Relaxed structures: Fm-3m ThP(100) on R-3c AlF3(11-20)

6 cells of ThP(100) on 3 of AlF3(11-20), with [011] along [1-100]; the film is strained by +0.5% and +0.3% in the plane and +0.1% along its normal. The learned potential PET-MAD placed the film on the substrate, for up to three pairs of terminations. DFT then relaxed up to 6 Å on each side of the interface, with the rest of the substrate held and the rest of the film rigid, and the same atoms of each slab alone.

The interface (48 Al, 144 F, 24 P and 24 Th atoms), relaxed in r2SCAN+rVV10:
240
Lattice="-4.6015 6.9142 0 -10.3893 -6.9142 0 0 0 44.8" pbc="T T F"
F -12.157 -3.974 7.295
F -7.16 -3.974 7.295
F -6.764 2.94 7.295
F -13.379 0.502 7.473
F -8.382 0.502 7.473
F -3.385 0.502 7.473
F -12.561 -1.722 8.333
F -7.564 -1.722 8.333
F -7.168 5.192 8.333
Al -12.657 -3.473 8.773
Al -7.66 -3.473 8.773
Al -12.541 0.018 8.809
Al -7.545 0.018 8.809
Al -2.548 0.018 8.809
Al -7.265 3.441 8.773
F -12.345 1.727 9.415
F -7.348 1.727 9.415
F -2.352 1.727 9.415
F -9.208 -3.158 9.592
F -10.961 -0.304 9.594
F -5.964 -0.304 9.594
F -0.967 -0.304 9.594
F -8.813 3.756 9.592
F -3.816 3.756 9.592
F -11.62 -3.1 10.152
F -6.623 -3.1 10.152
F -13.529 -0.38 10.215
F -8.532 -0.38 10.215
F -3.535 -0.38 10.215
F -6.228 3.814 10.152
F -10.274 -5.192 10.654
F -9.879 1.722 10.654
F -4.882 1.722 10.654
Al -10.167 -3.469 11.114
Al -10.017 0.002 11.124
Al -5.02 0.002 11.124
Al -0.023 0.002 11.124
Al -9.772 3.445 11.114
Al -4.775 3.446 11.114
F -10.1 -1.735 11.588
F -5.103 -1.735 11.588
F -4.708 5.179 11.588
F -8.681 -3.794 12.056
F -11.506 0.338 12.056
F -6.509 0.338 12.056
F -1.513 0.338 12.056
F -8.286 3.12 12.056
F -3.289 3.12 12.056
F -11.195 -3.804 12.564
F -6.198 -3.804 12.564
F -13.999 0.34 12.585
F -9.002 0.34 12.585
F -4.005 0.34 12.585
F -5.803 3.111 12.564
F -12.591 -1.728 13.041
F -7.594 -1.728 13.041
F -2.597 -1.729 13.041
Al -7.693 -3.457 13.525
Al -12.492 0 13.525
Al -7.495 0 13.525
Al -2.498 0 13.525
Al -7.298 3.457 13.525
Al -2.301 3.457 13.525
F -7.792 -5.186 14.01
F -7.396 1.729 14.01
F -2.4 1.729 14.01
F -9.175 -3.108 14.482
F -11.011 -0.349 14.482
F -6.014 -0.349 14.482
F -1.017 -0.349 14.482
F -8.779 3.806 14.482
F -3.782 3.806 14.482
F -11.673 -3.108 14.966
F -6.676 -3.108 14.966
F -13.509 -0.349 14.966
F -8.512 -0.349 14.966
F -3.515 -0.349 14.966
F -6.281 3.806 14.966
F -10.29 -5.186 15.438
F -9.895 1.729 15.438
F -4.898 1.729 15.438
Al -10.192 -3.457 15.923
Al -5.195 -3.457 15.923
Al -9.994 0 15.923
Al -4.997 0 15.923
Al 0 0 15.923
Al -4.799 3.457 15.923
F -10.093 -1.728 16.407
F -5.096 -1.728 16.407
F -4.7 5.186 16.407
F -8.71 -3.806 16.879
F -11.476 0.349 16.879
F -6.479 0.349 16.879
F -1.482 0.349 16.879
F -8.314 3.108 16.879
F -3.317 3.108 16.879
F -11.208 -3.806 17.364
F -6.211 -3.806 17.364
F -13.974 0.349 17.364
F -8.977 0.349 17.364
F -3.98 0.349 17.364
F -5.816 3.108 17.364
F -12.591 -1.728 17.836
F -7.594 -1.728 17.836
F -2.597 -1.729 17.836
Al -7.693 -3.457 18.32
Al -12.492 0 18.32
Al -7.495 0 18.32
Al -2.498 0 18.32
Al -7.298 3.457 18.32
Al -2.301 3.457 18.32
F -7.792 -5.186 18.805
F -7.396 1.729 18.805
F -2.4 1.729 18.805
F -9.175 -3.108 19.277
F -11.011 -0.349 19.277
F -6.014 -0.349 19.277
F -1.017 -0.349 19.277
F -8.779 3.806 19.277
F -3.782 3.806 19.277
F -11.673 -3.108 19.761
F -6.676 -3.108 19.761
F -13.509 -0.349 19.761
F -8.512 -0.349 19.761
F -3.515 -0.349 19.761
F -6.281 3.806 19.761
F -10.29 -5.186 20.233
F -9.895 1.728 20.233
F -4.898 1.728 20.233
Al -10.192 -3.457 20.718
Al -5.195 -3.457 20.718
Al -9.994 0 20.718
Al -4.997 0 20.718
Al 0 0 20.718
Al -4.799 3.457 20.718
F -10.093 -1.728 21.206
F -5.103 -1.729 21.206
F -4.693 5.186 21.206
F -6.497 0.368 21.635
F -3.301 3.084 21.637
F -8.68 -3.82 21.666
F -11.503 0.364 21.67
F -1.487 0.351 21.668
F -8.309 3.103 21.667
F -11.193 -3.789 22.174
F -6.185 -3.817 22.171
F -8.992 0.334 22.173
F -3.971 0.331 22.172
F -14.005 0.36 22.175
F -5.823 3.128 22.173
F -12.626 -1.716 22.633
F -7.56 -1.741 22.624
F -7.197 5.183 22.689
Al -7.63 -3.465 23.145
Al -12.557 0.01 23.145
Al -7.49 -0.008 23.079
Al -2.452 0.007 23.146
Al -7.344 3.446 23.145
Al -2.307 3.463 23.08
F -7.795 -5.184 23.625
F -7.371 1.698 23.594
F -2.434 1.757 23.589
F -9.183 -3.054 23.947
F -11.004 -0.405 23.946
F -5.969 -0.399 23.955
F -3.827 3.857 23.955
F -0.976 -0.306 24.094
F -8.818 3.755 24.095
F -11.723 -3.1 24.58
F -8.46 -0.351 24.583
F -3.49 -0.29 24.604
F -6.307 3.744 24.602
F -6.666 -3.163 24.677
F -13.524 -0.304 24.672
F -10.321 -5.123 25.029
F -9.86 1.669 25.024
F -4.898 1.73 25.085
Al -10.157 -3.411 25.354
Al -10.029 -0.044 25.351
Al -5.04 -0.034 25.38
Al -4.757 3.493 25.379
Al -10.451 -6.812 25.721
Al -9.734 3.355 25.723
F -10.093 -1.726 25.875
F -4.902 -1.738 26.031
F -4.892 5.196 26.029
F -1.678 0.572 26.312
F -8.117 2.883 26.31
F -8.819 -3.728 26.375
F -11.365 0.268 26.375
F -6.326 0.161 26.465
F -3.471 3.299 26.465
P -6.012 -3.968 28.127
P -14.17 0.506 28.126
P -11.733 -2.897 28.577
P -8.448 -0.566 28.578
Th -2.06 1.127 28.634
P -4.896 1.725 28.622
Th -7.731 2.324 28.631
Th -5.515 -1.103 28.7
Th -11.291 0.014 28.75
Th -4.277 4.554 28.698
P -7.197 5.183 28.651
Th -8.891 -3.477 28.75
Th -6.079 -4.041 31.527
P -5.481 -1.163 31.503
Th -14.103 0.579 31.527
P -1.999 1.145 31.48
P -7.793 2.307 31.478
P -4.311 4.614 31.502
P -8.945 -3.452 31.553
Th -11.801 -2.882 31.558
Th -8.381 -0.581 31.558
P -11.236 -0.011 31.553
Th -4.896 1.726 31.566
Th -7.197 5.183 31.562
Th -8.939 -3.46 34.411
P -11.823 -2.884 34.421
Th -5.476 -1.155 34.411
P -8.36 -0.58 34.421
Th -11.24 -0.003 34.411
P -14.124 0.573 34.421
Th -2.013 1.149 34.411
P -4.897 1.725 34.421
Th -7.777 2.302 34.411
P -10.661 2.877 34.421
Th -4.314 4.607 34.411
P -7.198 5.182 34.421
Th -11.819 -2.889 37.191
Th -8.356 -0.585 37.191
Th -14.12 0.568 37.191
Th -4.893 1.72 37.191
Th -10.657 2.872 37.191
Th -7.194 5.177 37.191
P -8.936 -3.464 37.401
P -5.473 -1.159 37.401
P -11.236 -0.007 37.401
P -2.01 1.146 37.401
P -7.773 2.298 37.401
P -4.31 4.603 37.401

The strained slab of Fm-3m ThP(100) alone (24 P and 24 Th atoms), relaxed in r2SCAN+rVV10:
48
Lattice="-4.6015 6.9142 0 -10.3893 -6.9142 0 0 0 22.4" pbc="T T F"
P -11.816 -2.884 6.762
P -8.353 -0.58 6.761
P -14.117 0.573 6.761
P -4.89 1.725 6.761
P -10.653 2.877 6.762
P -7.19 5.182 6.761
Th -8.934 -3.46 6.982
Th -5.471 -1.155 6.982
Th -11.235 -0.003 6.982
Th -2.008 1.149 6.982
Th -7.772 2.302 6.982
Th -4.309 4.607 6.982
P -8.935 -3.459 9.748
P -5.472 -1.154 9.748
P -11.236 -0.001 9.748
P -2.009 1.151 9.748
P -7.773 2.303 9.748
P -4.31 4.608 9.748
Th -11.817 -2.882 9.79
Th -8.354 -0.578 9.79
Th -14.118 0.575 9.79
Th -4.891 1.727 9.79
Th -10.655 2.879 9.79
Th -7.192 5.184 9.79
Th -8.935 -3.456 12.65
Th -5.472 -1.152 12.65
Th -11.236 0.001 12.65
Th -2.009 1.153 12.65
Th -7.772 2.305 12.65
Th -4.309 4.61 12.65
P -11.819 -2.881 12.66
P -8.356 -0.576 12.66
P -14.12 0.576 12.66
P -4.893 1.729 12.66
P -10.656 2.881 12.66
P -7.193 5.186 12.66
Th -11.815 -2.886 15.43
Th -8.351 -0.581 15.43
Th -14.115 0.571 15.43
Th -4.888 1.723 15.43
Th -10.652 2.876 15.43
Th -7.189 5.181 15.43
P -8.931 -3.46 15.639
P -5.468 -1.155 15.639
P -11.232 -0.003 15.639
P -2.005 1.149 15.639
P -7.769 2.302 15.639
P -4.306 4.606 15.639
